Relaxed structures from a DFT study of an O vacancy in a stack of monoclinic HfO2(010) between Mo(110) electrodes

They can include metastable forms and reference structures, such as a clean host or a free molecule. Learned potentials proposed many of the starting structures, and made any amorphous part.

A periodic cell (Hf56Mo75O111), relaxed in HSE06:
242
Lattice="10.59 0 0 -1.6816 10.0883 0 0.6864 0.2743 29.7696" pbc="T T T"
Mo 3.624 1.595 0.001
Mo 6.477 2.301 0.049
Mo 9.138 2.891 0.022
Mo 1.275 3.541 0.028
Mo 6.778 7.654 0.032
Mo 8.983 0.245 0.131
Mo 1.452 6.277 0.138
Mo 1.747 8.871 0.092
Mo 6.724 5.039 0.168
Mo -0.819 8.231 0.21
Mo 4.972 0.574 2.151
Mo 7.634 1.246 2.17
Mo -0.19 1.91 2.21
Mo 2.483 2.583 2.203
Mo 5.183 3.267 2.166
Mo 7.951 3.978 2.175
Mo -0.013 4.579 2.203
Mo 2.75 5.283 2.17
Mo 5.421 5.936 2.18
Mo 8.164 6.662 2.24
Mo 0.286 7.245 2.215
Mo 3.045 7.979 2.178
Mo 5.727 8.658 2.185
Mo 8.441 9.329 2.204
Mo 0.584 10.018 2.228
Mo 8.89 0.236 4.406
Mo 1.016 0.901 4.382
Mo 3.734 1.595 4.387
Mo 6.445 2.265 4.37
Mo 9.138 2.916 4.405
Mo 1.264 3.586 4.379
Mo 3.978 4.273 4.37
Mo 6.684 4.939 4.404
Mo 9.409 5.605 4.42
Mo 1.525 6.257 4.392
Mo 4.25 6.956 4.379
Mo 6.954 7.627 4.379
Mo -0.931 8.312 4.435
Mo 1.796 8.965 4.365
Mo 4.496 9.652 4.398
Mo 2.737 5.272 6.55
Mo 2.983 7.939 6.53
Mo 4.974 0.542 6.56
Mo 7.67 1.24 6.578
Mo 10.379 1.902 6.618
Mo 2.546 2.598 6.564
Mo 5.223 3.258 6.595
Mo 7.922 3.932 6.61
Mo 0.035 4.604 6.604
Mo 5.484 5.96 6.599
Mo 0.313 7.308 6.594
Mo 5.71 8.632 6.626
Mo 8.429 9.305 6.629
Mo 0.571 10.014 6.6
Mo 8.149 6.607 6.668
Mo 4.04 7.014 8.621
Mo 1.151 0.88 8.674
Mo 6.371 2.238 8.664
Mo 9.192 2.835 8.703
Mo 1.427 3.53 8.72
Mo 9.527 5.57 8.721
Mo 1.83 8.956 8.697
Mo 4.548 9.671 8.74
Mo 8.806 0.188 8.759
Mo 3.837 1.642 8.824
Mo 3.943 4.332 8.784
Mo -0.913 8.291 8.754
Mo 6.485 5.013 8.853
Mo 1.424 6.159 8.895
Mo 7.051 7.612 8.872
O 3.504 8.52 10.233
O 9.414 4.186 10.348
O 0.431 9.191 10.317
O 6.816 3.486 10.352
O 9.067 1.467 10.488
O 6.753 6.246 10.626
O 3.579 1.466 10.821
O 1.474 6.465 10.936
Hf 5.101 7.387 11.178
Hf 0.034 2.653 11.252
Hf -0.277 7.401 11.333
Hf 5.223 2.572 11.367
Hf 2.679 4.938 11.569
Hf 7.919 4.753 11.691
Hf 2.108 9.756 11.688
Hf 7.432 9.921 11.757
O 5.514 0.774 12.288
O 0.237 0.854 12.275
O 4.427 5.893 12.313
O 9.649 5.864 12.412
O 1.34 3.559 12.607
O 6.005 8.538 12.649
O 9.27 3.42 12.848
O 3.974 3.491 12.814
O 6.602 3.49 12.842
O 0.715 8.488 12.815
O 8.633 8.507 12.79
O 3.308 8.487 12.959
O 8.112 0.849 13.21
O 7.131 5.897 13.247
O 2.862 0.799 13.265
O 1.942 5.835 13.374
Hf -0.571 9.873 13.838
Hf 4.679 9.851 13.849
Hf 0.145 4.866 13.868
Hf 5.387 4.885 13.879
Hf 2.755 2.564 14.276
Hf 8.028 2.59 14.31
Hf 1.996 7.612 14.335
Hf 7.282 7.625 14.285
O 6.288 1.522 14.94
O 0.995 1.553 14.888
O 5.439 6.639 14.934
O 0.146 6.602 14.952
O 8.692 9.014 15.332
O 1.525 3.947 15.427
O 4.172 3.972 15.361
O 9.472 3.977 15.359
O 3.406 9.03 15.428
O 6.055 9.008 15.398
O 6.809 3.976 15.462
O 0.736 9.011 15.458
O 3.647 1.566 15.842
O 8.955 1.552 15.827
O 8.114 6.593 15.831
O 2.824 6.601 15.911
Hf 0.122 2.58 16.444
Hf 5.415 2.578 16.46
Hf -0.704 7.63 16.463
Hf 4.596 7.627 16.492
Hf 2.833 4.831 16.906
Hf 8.128 4.841 16.899
Hf 2.021 9.886 16.903
Hf 7.309 9.89 16.881
O 10.751 0.825 17.524
O 5.439 0.851 17.569
O 4.6 5.869 17.567
O 9.882 5.885 17.565
O 1.412 3.452 17.948
O 6.704 3.452 17.967
O 9.356 3.451 18.019
O 0.585 8.482 17.971
O 5.877 8.503 17.953
O 8.514 8.499 18.02
O 4.063 3.457 18.055
O 3.231 8.51 18.081
O 2.807 0.82 18.445
O 8.079 0.834 18.415
O 7.231 5.879 18.431
O 1.956 5.87 18.459
Hf -0.642 9.866 19.044
Hf 0.191 4.843 19.062
Hf 5.489 4.842 19.075
Hf 4.654 9.894 19.072
Hf 2.776 2.579 19.493
Hf 8.067 2.587 19.485
Hf 1.931 7.618 19.519
Hf 7.237 7.622 19.498
O 1.034 1.527 20.102
O 6.318 1.546 20.171
O 0.188 6.569 20.185
O 5.482 6.578 20.187
O 9.498 3.965 20.532
O 8.666 8.983 20.525
O 1.561 3.959 20.632
O 4.195 3.993 20.595
O 6.854 3.969 20.647
O 3.372 9.009 20.588
O 6.017 8.997 20.634
O 0.711 9.003 20.664
O 8.991 1.514 20.972
O 8.144 6.558 21.019
O 3.66 1.567 21.058
O 2.809 6.593 21.085
Hf 0.14 2.542 21.594
Hf 5.442 2.607 21.68
Hf -0.727 7.611 21.68
Hf 4.587 7.616 21.684
Hf 2.859 4.845 22.13
Hf 8.135 4.849 22.128
Hf 2.009 9.904 22.087
Hf 7.284 9.883 22.086
O 10.768 0.794 22.69
O 5.443 0.866 22.758
O 4.538 5.898 22.825
O 9.871 5.875 22.859
O 1.483 3.396 23.104
O 9.414 3.358 23.111
O 6.745 3.47 23.161
O 0.546 8.45 23.202
O 5.817 8.531 23.169
O 8.471 8.468 23.162
O 4.098 3.465 23.279
O 3.214 8.524 23.258
O 8.086 0.83 23.613
O 7.201 5.92 23.628
O 2.908 0.723 23.73
O 1.822 5.9 23.763
Hf 0.219 4.611 24.154
Hf -0.713 9.871 24.247
Hf 5.514 4.855 24.341
Hf 4.62 9.948 24.285
Hf 2.894 2.516 24.747
Hf 8.124 2.612 24.695
Hf 1.97 7.732 24.675
Hf 7.163 7.693 24.708
O 1.133 1.542 25.221
O 9.373 4.218 25.443
O 5.42 6.594 25.412
O 6.463 1.501 25.452
O 8.504 9.149 25.6
O 6.883 3.94 25.826
O 4.248 4.015 25.839
O 3.211 9.078 25.792
O 1.56 3.883 25.889
O 0.523 8.653 25.919
O 5.832 8.986 25.893
O 9.243 1.632 26.117
O 8.076 6.751 26.23
O 3.872 1.624 26.291
O 2.682 6.627 26.254
Hf 4.418 7.645 26.874
Hf 0.459 2.389 27.028
Hf 5.631 2.668 27.062
Hf 8.344 4.926 27.185
Hf 9.47 7.985 27.178
Hf 6.747 10.27 27.222
Hf 2.893 4.842 27.251
Hf 1.62 10.013 27.261
O 10.077 6.088 27.54
O 1.483 0.715 27.623
O 9.589 3.489 27.85
O 7.1 1.489 28
O 4.484 5.982 28.085
O 8.095 9.146 28.194
O 6.677 4.161 28.32
O 4.964 0.337 28.429
Mo 4.601 4.462 29.646
Mo 10.119 6.063 29.591
Mo 5.016 10.059 29.63
Mo 1.733 1.212 29.658
Mo 5.024 7.279 29.756

A periodic cell (Hf56Mo75O111, net moment 1 μB), relaxed in HSE06:
242
Lattice="10.59 0 0 -1.6816 10.0883 0 0.6864 0.2743 29.7696" pbc="T T T"
Mo 3.624 1.601 0.005
Mo 6.47 2.295 0.036
Mo 9.137 2.872 0.043
Mo 1.284 3.551 0.042
Mo 6.774 7.655 0.028
Mo 8.985 0.24 0.143
Mo 1.426 6.288 0.149
Mo 1.727 8.873 0.107
Mo 6.708 5.029 0.165
Mo -0.833 8.239 0.201
Mo 4.965 0.576 2.151
Mo 7.621 1.245 2.17
Mo -0.195 1.912 2.221
Mo 2.474 2.574 2.211
Mo 5.174 3.267 2.161
Mo 7.937 3.976 2.174
Mo -0.022 4.579 2.207
Mo 2.744 5.287 2.174
Mo 5.416 5.938 2.182
Mo 8.152 6.664 2.236
Mo 0.267 7.246 2.22
Mo 3.036 7.976 2.179
Mo 5.716 8.655 2.182
Mo 8.436 9.334 2.205
Mo 0.577 10.014 2.229
Mo 8.879 0.238 4.406
Mo 1.002 0.901 4.388
Mo 3.723 1.596 4.388
Mo 6.433 2.267 4.366
Mo 9.124 2.92 4.405
Mo 1.255 3.59 4.387
Mo 3.969 4.274 4.369
Mo 6.673 4.943 4.402
Mo 9.395 5.606 4.421
Mo 1.513 6.258 4.392
Mo 4.241 6.959 4.379
Mo 6.945 7.631 4.378
Mo -0.943 8.313 4.439
Mo 1.785 8.967 4.364
Mo 4.485 9.652 4.397
Mo 2.728 5.276 6.55
Mo 2.972 7.94 6.528
Mo 4.962 0.544 6.56
Mo 7.66 1.245 6.575
Mo 10.367 1.902 6.62
Mo 2.535 2.601 6.561
Mo 5.214 3.261 6.592
Mo 7.913 3.934 6.61
Mo 0.026 4.607 6.605
Mo 5.475 5.963 6.596
Mo 0.303 7.311 6.592
Mo 5.7 8.636 6.623
Mo 8.417 9.308 6.632
Mo 0.561 10.017 6.602
Mo 8.137 6.61 6.672
Mo 4.03 7.018 8.616
Mo 1.142 0.886 8.674
Mo 6.361 2.243 8.66
Mo 9.182 2.838 8.7
Mo 1.413 3.536 8.716
Mo 9.517 5.58 8.72
Mo 1.812 8.947 8.692
Mo 4.54 9.679 8.735
Mo 8.787 0.189 8.759
Mo 3.825 1.651 8.823
Mo 3.933 4.337 8.776
Mo -0.918 8.293 8.755
Mo 6.459 5.017 8.861
Mo 1.412 6.16 8.901
Mo 7.037 7.615 8.872
O 3.496 8.526 10.222
O 6.808 3.49 10.347
O 9.401 4.193 10.338
O 0.427 9.191 10.316
O 9.063 1.467 10.481
O 6.742 6.25 10.623
O 3.575 1.462 10.813
O 1.462 6.469 10.936
Hf 5.086 7.394 11.183
Hf 0.019 2.657 11.26
Hf -0.293 7.409 11.345
Hf 5.22 2.568 11.368
Hf 2.669 4.942 11.575
Hf 7.913 4.752 11.696
Hf 2.1 9.758 11.698
Hf 7.431 9.921 11.757
O 5.51 0.774 12.284
O 0.234 0.859 12.272
O 4.421 5.891 12.306
O 9.644 5.861 12.409
O 1.332 3.564 12.601
O 6.005 8.539 12.64
O 9.261 3.419 12.838
O 3.966 3.49 12.802
O 6.595 3.489 12.836
O 0.713 8.49 12.813
O 8.636 8.505 12.778
O 3.31 8.483 12.947
O 8.11 0.85 13.203
O 7.128 5.898 13.241
O 2.862 0.799 13.26
O 1.939 5.838 13.369
Hf -0.573 9.874 13.843
Hf 0.144 4.869 13.874
Hf 5.385 4.884 13.88
Hf 4.679 9.85 13.851
Hf 2.755 2.564 14.28
Hf 8.025 2.587 14.313
Hf 1.997 7.614 14.338
Hf 7.281 7.623 14.287
O 6.287 1.522 14.935
O 0.995 1.555 14.883
O 0.145 6.607 14.946
O 5.438 6.642 14.924
O 4.169 3.969 15.348
O 9.469 3.976 15.349
O 8.69 9.015 15.322
O 1.522 3.949 15.419
O 0.735 9.014 15.449
O 3.403 9.03 15.417
O 6.054 9.009 15.389
O 6.805 3.978 15.453
O 3.645 1.565 15.836
O 8.953 1.552 15.821
O 8.113 6.593 15.823
O 2.824 6.599 15.901
Hf 0.12 2.584 16.447
Hf 5.412 2.58 16.463
Hf -0.706 7.634 16.468
Hf 4.592 7.627 16.491
Hf 2.832 4.829 16.907
Hf 8.127 4.841 16.899
Hf 2.017 9.887 16.905
Hf 7.307 9.891 16.882
O 10.749 0.829 17.518
O 5.438 0.851 17.564
O 4.603 5.864 17.551
O 9.884 5.883 17.551
O 1.413 3.453 17.94
O 5.875 8.508 17.941
O 4.062 3.455 18.04
O 6.707 3.452 17.957
O 9.357 3.451 18.008
O 0.583 8.493 17.959
O 8.514 8.502 18.009
O 3.23 8.508 18.066
O 2.805 0.826 18.438
O 8.085 0.832 18.413
O 1.958 5.872 18.446
O 7.237 5.881 18.422
Hf -0.642 9.881 19.049
Hf 0.196 4.846 19.058
Hf 5.493 4.843 19.071
Hf 4.652 9.891 19.072
Hf 2.781 2.575 19.503
Hf 8.076 2.585 19.486
Hf 1.934 7.62 19.516
Hf 7.232 7.625 19.494
O 1.031 1.538 20.115
O 6.327 1.541 20.164
O 0.185 6.583 20.156
O 5.476 6.591 20.156
O 9.503 3.97 20.518
O 8.658 9 20.513
O 1.567 3.965 20.627
O 4.214 3.969 20.568
O 6.862 3.969 20.631
O 3.367 9.014 20.574
O 6.011 9.001 20.634
O 0.711 9.007 20.651
O 8.989 1.532 20.984
O 8.133 6.572 21.009
O 3.667 1.557 21.055
O 2.825 6.587 21.054
Hf 0.145 2.574 21.627
Hf 5.447 2.593 21.672
Hf -0.729 7.626 21.661
Hf 4.581 7.616 21.683
Hf 2.877 4.837 22.116
Hf 8.145 4.847 22.107
Hf 2.006 9.883 22.102
Hf 7.281 9.894 22.082
O 10.758 0.81 22.696
O 5.443 0.853 22.76
O 4.615 5.87 22.759
O 9.901 5.879 22.774
O 1.483 3.436 23.126
O 9.4 3.401 23.111
O 6.752 3.46 23.145
O 0.537 8.476 23.181
O 5.812 8.524 23.176
O 8.467 8.474 23.152
O 4.113 3.459 23.274
O 3.191 8.499 23.256
O 8.086 0.817 23.619
O 7.245 5.906 23.647
O 2.893 0.748 23.715
O 1.981 5.875 23.684
Hf 0.245 4.768 24.185
Hf -0.713 9.877 24.242
Hf 5.526 4.849 24.311
Hf 4.594 9.923 24.286
Hf 2.875 2.536 24.72
Hf 8.152 2.606 24.665
Hf 1.882 7.648 24.696
Hf 7.168 7.685 24.692
O 1.123 1.548 25.214
O 6.47 1.495 25.445
O 5.406 6.595 25.378
O 9.434 4.16 25.482
O 8.493 9.136 25.594
O 6.911 3.935 25.791
O 4.282 4.024 25.844
O 3.194 9.059 25.803
O 1.6 3.88 25.915
O 5.826 8.98 25.894
O 0.515 8.758 25.953
O 9.24 1.615 26.132
O 3.893 1.641 26.27
O 2.684 6.614 26.289
O 8.02 6.757 26.279
Hf 4.418 7.634 26.842
Hf 0.44 2.43 26.991
Hf 5.667 2.665 27.02
Hf 8.361 4.91 27.142
Hf 9.496 7.955 27.129
Hf 2.921 4.838 27.244
Hf 1.624 10.06 27.235
Hf 6.766 10.238 27.209
O 1.506 0.811 27.632
O 10.063 6.067 27.575
O 9.569 3.472 27.892
O 7.101 1.447 28.002
O 4.515 5.976 28.086
O 8.141 9.145 28.194
O 6.744 4.132 28.285
O 4.958 0.313 28.448
Mo 10.095 6.066 29.602
Mo 5.01 10.043 29.63
Mo 1.734 1.23 29.655
Mo 4.553 4.481 29.688
Mo 5.021 7.288 29.745
